Relaxed point defects in Ta3AlC (Cmcm)

Each is one defect in a periodic cell, named by the atoms that it adds and removes. Nearby atoms may have rearranged, and its site needn't be the most stable one. Unless it was free, the lattice is the bulk crystal's, which may come from another functional.

One interstitial Li atom (Al14C14LiTa42), relaxed in r2SCAN with the lattice free:
71
Lattice="0 0 8.5031 11.0649 5.5519 0 22.1298 22.2076 -0.0001" pbc="T T T"
C 7.926 5.542 0.006
C 11.071 5.559 0.015
C 12.636 11.158 0.03
C 15.82 11.158 0.03
C 20.53 16.645 0.006
C 17.385 16.663 0.015
Ta 6.299 4.07 0.407
Ta 11.092 9.622 0.407
Ta 14.228 9.755 0.399
Ta 15.835 15.157 0.364
Ta 18.965 15.203 0.372
Ta 23.686 20.709 0.364
Ta 31.621 26.307 0.372
Al 4.64 2.698 2.136
Ta 7.923 6.01 2.136
Ta 11.08 6.097 2.136
Al 12.751 8.25 2.136
Al 9.46 8.27 2.136
Ta 12.643 11.691 2.136
Ta 15.813 11.691 2.136
Al 17.436 13.828 2.136
Al 14.228 13.878 2.136
Ta 20.533 17.114 2.136
Ta 17.376 17.2 2.136
Al 22.084 19.38 2.136
Ta 25.293 22.51 2.136
Al 30.061 24.925 2.136
Ta 6.299 4.07 3.865
Ta 11.092 9.622 3.865
Ta 14.228 9.755 3.873
Ta 15.835 15.157 3.908
Ta 18.965 15.203 3.899
Ta 23.686 20.709 3.908
Ta 31.621 26.307 3.899
C 12.636 11.158 4.242
C 15.82 11.158 4.242
C 7.926 5.542 4.265
C 11.071 5.559 4.257
C 20.53 16.645 4.265
C 17.385 16.663 4.257
C 25.293 22.188 4.39
Ta 1.592 1.482 4.547
Ta 26.864 23.689 4.547
Ta 17.452 12.555 4.566
Ta 22.069 18.107 4.566
Ta 9.499 7.053 4.665
Ta 14.228 12.673 4.722
Ta 18.957 18.157 4.665
Al 3.163 3.128 6.387
Ta 7.909 5.03 6.387
Al 11.151 8.419 6.387
Ta 12.605 10.779 6.387
Ta 15.851 10.779 6.387
Al 16.057 13.831 6.387
Al 18.94 13.966 6.387
Ta 20.547 16.134 6.387
Ta 17.391 16.245 6.387
Al 23.463 19.383 6.387
Al 20.581 19.517 6.387
Ta 25.293 21.103 6.387
Ta 22.13 21.797 6.387
Li 25.293 23.212 6.387
Al 28.37 25.075 6.387
Ta 9.499 7.053 8.11
Ta 14.228 12.673 8.053
Ta 18.957 18.157 8.11
Ta 1.592 1.482 8.228
Ta 17.452 12.555 8.209
Ta 22.069 18.107 8.209
Ta 26.864 23.689 8.228
C 25.293 22.188 8.385
